Relaxed structures: F-43m ZnS(100) on P-4m2 AlInAs2(001) [zincblende (100)]

10 cells of ZnS(100) on 8 of AlInAs2(001), with [02-1] along [110]; the film is strained by −2.5% and −2.5% in the plane and +3.0% along its normal. The learned potential PET-MAD placed the film on the substrate, for up to three pairs of terminations. DFT then relaxed up to 6 Å on each side of the interface, with the rest of the substrate held and the rest of the film rigid, and the same atoms of each slab alone.

The strained slab of F-43m ZnS(100) alone (70 S and 70 Zn atoms), relaxed in r2SCAN+rVV10:
140
Lattice="8.2796 8.2796 0 -8.2796 8.2796 0 0 0 30.24" pbc="T T F"
Zn 1.413 2.899 6.546
Zn -3.554 4.556 6.542
Zn 3.069 7.867 6.543
Zn -1.898 9.523 6.543
Zn -0.243 14.491 6.543
S -2.616 2.679 6.771
S 0.477 4.775 6.772
S 4.007 5.992 6.771
S -4.49 6.432 6.771
S -0.96 7.647 6.771
S 7.101 8.088 6.771
S -5.928 9.304 6.77
S 2.132 9.744 6.771
S -2.835 11.4 6.771
S 0.696 12.615 6.771
Zn -1.068 3.726 8.199
Zn 2.244 5.38 8.2
Zn -2.723 7.036 8.2
Zn 5.556 7.037 8.198
Zn -7.691 8.692 8.2
Zn 0.588 8.693 8.198
Zn -4.38 10.35 8.198
Zn 3.9 10.348 8.2
Zn -1.068 12.004 8.2
Zn 2.244 13.661 8.198
S -0.226 2.078 9.593
S 3.058 3.718 9.593
S -1.91 5.374 9.594
S -6.877 7.03 9.593
S 1.43 7.045 9.593
S -3.538 8.702 9.593
S 4.714 8.686 9.593
S -0.254 10.342 9.593
S 3.086 12.013 9.593
S -1.881 13.669 9.593
Zn 1.416 2.9 10.984
Zn -3.552 4.555 10.984
Zn -0.24 6.212 10.963
Zn -5.208 7.868 10.963
Zn 3.072 7.867 10.984
Zn -1.896 9.523 10.984
Zn 6.384 9.524 10.963
Zn 1.416 11.179 10.963
Zn -3.552 12.835 10.963
Zn -0.24 14.491 10.984
S -2.726 2.899 12.354
S 0.586 4.555 12.354
S -4.381 6.211 12.354
S 3.898 6.211 12.354
S -1.07 7.867 12.354
S 7.21 7.867 12.354
S -6.037 9.523 12.354
S 2.242 9.523 12.354
S -2.726 11.179 12.354
S 0.586 12.835 12.354
Zn -1.07 3.727 13.737
Zn 2.242 5.383 13.737
Zn -2.726 7.039 13.737
Zn 5.554 7.039 13.737
Zn -7.693 8.695 13.737
Zn 0.586 8.695 13.737
Zn -4.381 10.351 13.737
Zn 3.898 10.351 13.737
Zn -1.07 12.007 13.737
Zn 2.242 13.663 13.737
S -0.242 2.071 15.121
S 3.07 3.727 15.121
S -1.898 5.383 15.121
S -6.865 7.039 15.121
S 1.414 7.039 15.121
S -3.554 8.695 15.121
S 4.726 8.695 15.121
S -0.242 10.351 15.121
S 3.07 12.007 15.121
S -1.898 13.663 15.121
Zn 1.414 2.899 16.504
Zn -3.554 4.555 16.504
Zn -0.242 6.211 16.504
Zn -5.209 7.867 16.504
Zn 3.07 7.867 16.504
Zn -1.898 9.523 16.504
Zn 6.382 9.523 16.504
Zn 1.414 11.179 16.504
Zn -3.554 12.835 16.504
Zn -0.242 14.491 16.504
S -2.726 2.899 17.887
S 0.586 4.555 17.887
S -4.381 6.211 17.887
S 3.898 6.211 17.887
S -1.07 7.867 17.887
S 7.21 7.867 17.887
S -6.037 9.523 17.887
S 2.242 9.523 17.887
S -2.726 11.179 17.887
S 0.586 12.835 17.887
Zn -1.07 3.727 19.249
Zn 5.554 7.039 19.249
Zn 0.586 8.695 19.249
Zn -4.382 10.351 19.249
Zn 2.242 13.663 19.249
Zn 2.242 5.383 19.269
Zn -2.725 7.038 19.269
Zn -7.693 8.694 19.269
Zn 3.898 10.35 19.269
Zn -1.069 12.006 19.269
S -0.25 2.084 20.648
S 3.075 3.711 20.647
S -1.893 5.367 20.647
S -6.861 7.023 20.647
S 1.406 7.052 20.648
S -3.562 8.708 20.648
S 4.731 8.679 20.647
S -0.237 10.335 20.647
S 3.062 12.02 20.648
S -1.906 13.676 20.648
Zn 1.411 2.899 22.038
Zn -3.557 4.555 22.038
Zn -0.244 6.21 22.035
Zn -5.212 7.866 22.035
Zn 3.067 7.867 22.038
Zn -1.901 9.523 22.038
Zn 6.379 9.522 22.035
Zn 1.411 11.178 22.035
Zn -3.556 12.834 22.035
Zn -0.245 14.491 22.038
S 0.803 4.665 23.468
S 3.677 6.1 23.465
S -4.164 6.321 23.468
S -1.291 7.756 23.465
S 7.427 7.977 23.468
S -6.258 9.412 23.465
S 2.459 9.633 23.468
S 5.333 11.068 23.465
S -2.508 11.289 23.468
S 0.365 12.724 23.465
Zn -1.072 3.727 23.698
Zn 5.552 7.039 23.698
Zn 0.584 8.695 23.698
Zn -4.383 10.351 23.698
Zn 2.24 13.663 23.698

The interface (32 Al, 64 As, 32 In, 70 S and 70 Zn atoms), relaxed in r2SCAN+rVV10:
268
Lattice="8.2796 8.2796 0 -8.2796 8.2796 0 0 0 57.6" pbc="T T F"
In -0.003 0.006 7.162
In -4.143 4.146 7.162
In 4.137 4.146 7.162
In -0.003 8.286 7.162
As 0 2.473 7.361
As 0.002 5.818 7.361
As -4.14 6.612 7.361
As 4.139 6.612 7.361
As -4.138 9.958 7.361
As 4.142 9.958 7.361
As 0 10.752 7.361
As 0.002 14.098 7.361
Al -2.069 6.206 8.789
Al 2.068 6.207 8.79
Al -6.209 10.346 8.789
Al -2.072 10.347 8.79
Al 2.07 10.346 8.789
Al 6.207 10.347 8.79
Al -2.069 14.486 8.789
Al 2.068 14.487 8.79
As -2.086 4.137 10.164
As 2.087 4.136 10.162
As -6.225 8.277 10.164
As -2.053 8.275 10.162
As 2.054 8.277 10.164
As 6.227 8.275 10.162
As -2.085 12.417 10.164
As 2.087 12.415 10.162
In 0 0 11.76
In -4.14 4.14 11.76
In 0 4.14 11.76
In 4.14 4.14 11.76
In -4.14 8.28 11.76
In 0 8.28 11.76
In 4.14 8.28 11.76
In 0 12.419 11.76
As 0 2.07 13.361
As -4.14 6.21 13.361
As 0 6.21 13.361
As 4.14 6.21 13.361
As -4.14 10.35 13.361
As 0 10.35 13.361
As 4.14 10.35 13.361
As 0 14.489 13.361
Al -2.07 2.07 14.709
Al 2.07 2.07 14.709
Al -6.21 6.21 14.709
Al -2.07 6.21 14.709
Al 2.07 6.21 14.709
Al 6.21 6.21 14.709
Al -2.07 10.35 14.709
Al 2.07 10.349 14.709
As -2.07 4.14 16.057
As 2.07 4.14 16.057
As -6.21 8.28 16.057
As -2.07 8.28 16.057
As 2.07 8.28 16.057
As 6.21 8.28 16.057
As -2.07 12.419 16.057
As 2.07 12.419 16.057
In 0 0 17.658
In -4.14 4.14 17.658
In 0 4.14 17.658
In 4.14 4.14 17.658
In -4.14 8.28 17.658
In 0 8.28 17.658
In 4.14 8.28 17.658
In 0 12.419 17.658
As 0 2.07 19.259
As -4.14 6.21 19.259
As 0 6.21 19.259
As 4.14 6.21 19.259
As -4.14 10.35 19.259
As 0 10.35 19.259
As 4.14 10.35 19.259
As 0 14.489 19.259
Al -2.07 2.07 20.607
Al 2.07 2.07 20.607
Al -6.21 6.21 20.607
Al -2.07 6.21 20.607
Al 2.07 6.21 20.607
Al 6.21 6.21 20.607
Al -2.07 10.35 20.607
Al 2.07 10.349 20.607
As -2.07 4.14 21.956
As 2.07 4.14 21.956
As -6.21 8.28 21.956
As -2.07 8.28 21.956
As 2.07 8.28 21.956
As 6.21 8.28 21.956
As -2.07 12.419 21.956
As 2.07 12.419 21.956
In 0 0 23.556
In -4.14 4.14 23.556
In 0 4.14 23.556
In 4.14 4.14 23.556
In -4.14 8.28 23.556
In 0 8.28 23.556
In 4.14 8.28 23.556
In 0 12.419 23.556
As 4.108 6.187 25.028
As -4.168 10.329 25.131
As 4.154 10.378 25.099
As -0.093 2.059 25.221
As -4.12 6.22 25.166
As 0.015 6.21 25.197
As 0.053 10.347 25.199
As -0.058 14.516 25.214
Al 2.038 2.041 26.518
Al 2.152 6.032 26.459
Al 6.043 6.178 26.48
Al -6.196 6.268 26.532
Al -2.093 10.318 26.485
Al 2.177 10.484 26.523
Al -2.199 2.203 26.612
Al -2.058 6.226 26.591
As 2.728 8.21 27.604
As 5.264 8.273 27.807
As -2.498 12.42 27.837
As 2.49 4.053 27.938
As -6.572 8.305 27.968
As -1.697 8.327 27.963
As 2.452 12.503 28.009
As -2.389 4.197 28.102
In -0.034 12.475 28.111
In 0.085 4.319 28.629
In -4.137 8.201 28.609
In 3.718 7.835 30.024
S 7.31 8.401 30.654
S 0.47 5.802 30.82
S -3.989 6.553 30.776
S 2.496 10.157 30.781
S -2.408 11.323 30.87
Zn 2.517 6.2 31.857
Zn 5.682 7.685 32.005
Zn 0.223 0.813 32.301
Zn -5.525 6.27 32.327
Zn -0.483 4.658 32.414
Zn -2.834 7.55 32.369
Zn 1.157 9.482 32.417
Zn -3.888 11.187 32.449
Zn -1.351 12.414 32.422
Zn 3.751 10.839 32.46
S 3.153 4.474 33.496
S -0.074 2.735 33.569
S 1.626 7.634 33.644
S -6.741 7.697 33.618
S 4.934 9.303 33.639
S -1.807 14.321 33.565
S -1.734 6.058 33.743
S -3.443 9.297 33.715
S -0.038 10.98 33.686
S 3.214 12.697 33.668
Zn -1.727 1.913 35.01
Zn 1.6 3.566 34.968
Zn 4.82 5.211 34.968
Zn 3.256 8.501 35.023
Zn -1.728 10.14 35.045
Zn -0.142 15.093 34.981
Zn -3.391 5.187 35.078
Zn -0.031 6.897 35.056
Zn -5.117 8.508 35.08
Zn 1.572 11.848 35.085
S -2.562 3.531 36.421
S 0.752 5.187 36.403
S 4.058 6.846 36.414
S -4.241 6.855 36.43
S -0.909 8.513 36.436
S 7.373 8.509 36.382
S -5.901 10.203 36.403
S 2.411 10.162 36.416
S -2.588 11.838 36.377
S 0.723 13.504 36.416
Zn 0.739 1.063 37.792
Zn -0.917 4.375 37.792
Zn -5.884 6.031 37.792
Zn 2.395 6.031 37.792
Zn -2.573 7.687 37.792
Zn 5.707 7.687 37.792
Zn 0.739 9.343 37.792
Zn -4.229 10.999 37.792
Zn 4.051 10.999 37.792
Zn -0.917 12.655 37.792
S -0.089 2.719 39.175
S 3.223 4.375 39.175
S -1.745 6.031 39.175
S -6.712 7.687 39.175
S 1.567 7.687 39.175
S -3.401 9.343 39.175
S 4.879 9.343 39.175
S -0.089 10.999 39.175
S 3.223 12.655 39.175
S -1.745 14.311 39.175
Zn -1.745 1.891 40.559
Zn 1.567 3.547 40.559
Zn -3.401 5.203 40.559
Zn 4.879 5.203 40.559
Zn -0.089 6.859 40.559
Zn -5.056 8.515 40.559
Zn 3.223 8.515 40.559
Zn -1.745 10.171 40.559
Zn 1.567 11.827 40.559
Zn -0.089 15.139 40.559
S -2.573 3.547 41.942
S 0.739 5.203 41.942
S -4.229 6.859 41.942
S 4.051 6.859 41.942
S -0.917 8.515 41.942
S 7.363 8.515 41.942
S -5.884 10.171 41.942
S 2.395 10.171 41.942
S -2.573 11.827 41.942
S 0.739 13.483 41.942
Zn 0.739 1.063 43.325
Zn -0.917 4.375 43.325
Zn -5.884 6.031 43.325
Zn 2.395 6.031 43.325
Zn -2.573 7.687 43.325
Zn 5.707 7.687 43.325
Zn 0.739 9.343 43.325
Zn -4.229 10.999 43.325
Zn 4.051 10.999 43.325
Zn -0.917 12.655 43.325
S -0.091 2.718 44.693
S 3.221 4.374 44.719
S -1.747 6.03 44.719
S -6.715 7.686 44.719
S 1.565 7.686 44.693
S -3.403 9.342 44.693
S 4.877 9.341 44.719
S -0.091 10.997 44.719
S 3.221 12.654 44.693
S -1.747 14.31 44.693
Zn -1.729 1.903 46.088
Zn 1.544 3.537 46.087
Zn -3.424 5.193 46.087
Zn 4.895 5.215 46.088
Zn -0.073 6.87 46.088
Zn -5.04 8.526 46.088
Zn 3.2 8.505 46.087
Zn -1.768 10.161 46.087
Zn 1.583 11.838 46.088
Zn -0.112 15.128 46.087
S -2.576 3.547 47.48
S 0.736 5.204 47.479
S -4.232 6.859 47.479
S 4.048 6.859 47.48
S -0.92 8.515 47.48
S 7.36 8.515 47.479
S -5.888 10.171 47.48
S 2.392 10.171 47.479
S -2.576 11.827 47.479
S 0.736 13.483 47.48
Zn -1.107 4.755 48.797
Zn 2.583 5.65 48.794
Zn -6.075 6.411 48.797
Zn -2.384 7.306 48.794
Zn 5.517 8.067 48.797
Zn -7.352 8.962 48.794
Zn 0.549 9.723 48.797
Zn 4.239 10.618 48.794
Zn -4.419 11.379 48.797
Zn -0.728 12.274 48.794
S 3.213 4.372 50.421
S -1.755 6.027 50.421
S -6.723 7.683 50.421
S 4.869 9.339 50.421
S -0.099 10.995 50.421

The strained slab of F-43m ZnS(100) alone (70 S and 70 Zn atoms), relaxed in r2SCAN+rVV10:
140
Lattice="8.2796 8.2796 0 -8.2796 8.2796 0 0 0 33.6" pbc="T T F"
S 0.728 5.204 6.917
S -4.238 6.858 6.918
S 7.353 8.514 6.917
S 2.385 10.169 6.917
S -2.583 11.826 6.917
Zn 0.337 0.869 8.559
Zn -0.54 4.57 8.556
Zn 1.993 5.837 8.558
Zn -5.508 6.226 8.556
Zn -2.974 7.493 8.559
Zn 6.083 7.882 8.556
Zn 1.116 9.537 8.556
Zn 3.649 10.805 8.559
Zn -3.852 11.194 8.556
Zn -1.319 12.461 8.559
S -0.102 2.72 9.879
S 3.211 4.375 9.879
S -1.756 6.031 9.88
S -6.724 7.688 9.88
S 1.554 7.687 9.88
S -3.413 9.344 9.88
S 4.867 9.343 9.88
S -0.101 10.999 9.88
S 3.21 12.655 9.88
S -1.758 14.312 9.88
Zn -1.767 1.913 11.273
Zn 1.565 3.528 11.272
Zn -3.403 5.184 11.273
Zn 4.856 5.224 11.273
Zn -0.111 6.88 11.273
Zn -5.079 8.536 11.273
Zn 3.221 8.496 11.272
Zn -1.747 10.151 11.272
Zn 1.544 11.848 11.273
Zn -0.091 15.119 11.272
S 0.727 5.204 12.643
S -4.241 6.86 12.643
S 7.351 8.516 12.643
S 2.383 10.172 12.643
S -2.585 11.828 12.643
S -2.585 3.549 12.664
S 4.038 6.86 12.664
S -0.929 8.516 12.664
S -5.897 10.172 12.664
S 0.727 13.484 12.664
Zn 0.726 1.066 14.034
Zn -0.93 4.378 14.034
Zn -5.898 6.034 14.034
Zn 2.382 6.034 14.034
Zn -2.586 7.689 14.034
Zn 5.694 7.689 14.034
Zn 0.726 9.345 14.034
Zn -4.242 11.001 14.034
Zn 4.038 11.001 14.034
Zn -0.93 12.657 14.034
S -0.102 2.722 15.418
S 3.21 4.378 15.418
S -1.758 6.034 15.418
S -6.726 7.689 15.418
S 1.554 7.689 15.418
S -3.414 9.345 15.418
S 4.866 9.345 15.418
S -0.102 11.001 15.418
S 3.21 12.657 15.418
S -1.758 14.313 15.418
Zn -1.758 1.894 16.801
Zn 1.554 3.55 16.801
Zn -3.414 5.205 16.801
Zn 4.866 5.205 16.801
Zn -0.102 6.861 16.801
Zn -5.07 8.517 16.801
Zn 3.21 8.517 16.801
Zn -1.758 10.173 16.801
Zn 1.554 11.829 16.801
Zn -0.102 15.141 16.801
S -2.586 3.55 18.184
S 0.726 5.205 18.184
S -4.242 6.861 18.184
S 4.038 6.861 18.184
S -0.93 8.517 18.184
S 7.35 8.517 18.184
S -5.898 10.173 18.184
S 2.382 10.173 18.184
S -2.586 11.829 18.184
S 0.726 13.485 18.184
Zn 0.726 1.066 19.567
Zn -0.93 4.378 19.567
Zn -5.898 6.034 19.567
Zn 2.382 6.034 19.567
Zn -2.586 7.689 19.567
Zn 5.694 7.689 19.567
Zn 0.726 9.345 19.567
Zn -4.242 11.001 19.567
Zn 4.038 11.001 19.567
Zn -0.93 12.657 19.567
S -0.104 2.721 20.935
S 1.552 7.688 20.935
S -3.416 9.344 20.935
S 3.208 12.656 20.935
S -1.76 14.312 20.935
S 3.208 4.376 20.961
S -1.76 6.032 20.961
S -6.728 7.688 20.961
S 4.864 9.344 20.961
S -0.104 11 20.961
Zn -1.742 1.905 22.33
Zn 1.53 3.539 22.329
Zn -3.437 5.195 22.329
Zn 4.882 5.217 22.33
Zn -0.086 6.873 22.33
Zn -5.054 8.529 22.33
Zn 3.186 8.507 22.329
Zn -1.781 10.163 22.329
Zn 1.57 11.841 22.33
Zn -0.125 15.131 22.329
S -2.589 3.55 23.722
S 0.723 5.206 23.721
S -4.245 6.862 23.721
S 4.035 6.862 23.722
S -0.933 8.517 23.722
S 7.347 8.518 23.721
S -5.901 10.173 23.722
S 2.379 10.174 23.721
S -2.589 11.829 23.721
S 0.723 13.485 23.722
Zn -1.12 4.758 25.039
Zn 2.57 5.652 25.035
Zn -6.088 6.414 25.039
Zn -2.397 7.308 25.035
Zn 5.503 8.07 25.039
Zn -7.365 8.964 25.035
Zn 0.536 9.726 25.039
Zn 4.226 10.62 25.035
Zn -4.432 11.382 25.039
Zn -0.742 12.276 25.035
S 3.2 4.374 26.663
S -1.768 6.03 26.663
S -6.736 7.686 26.663
S 4.856 9.342 26.663
S -0.112 10.998 26.663
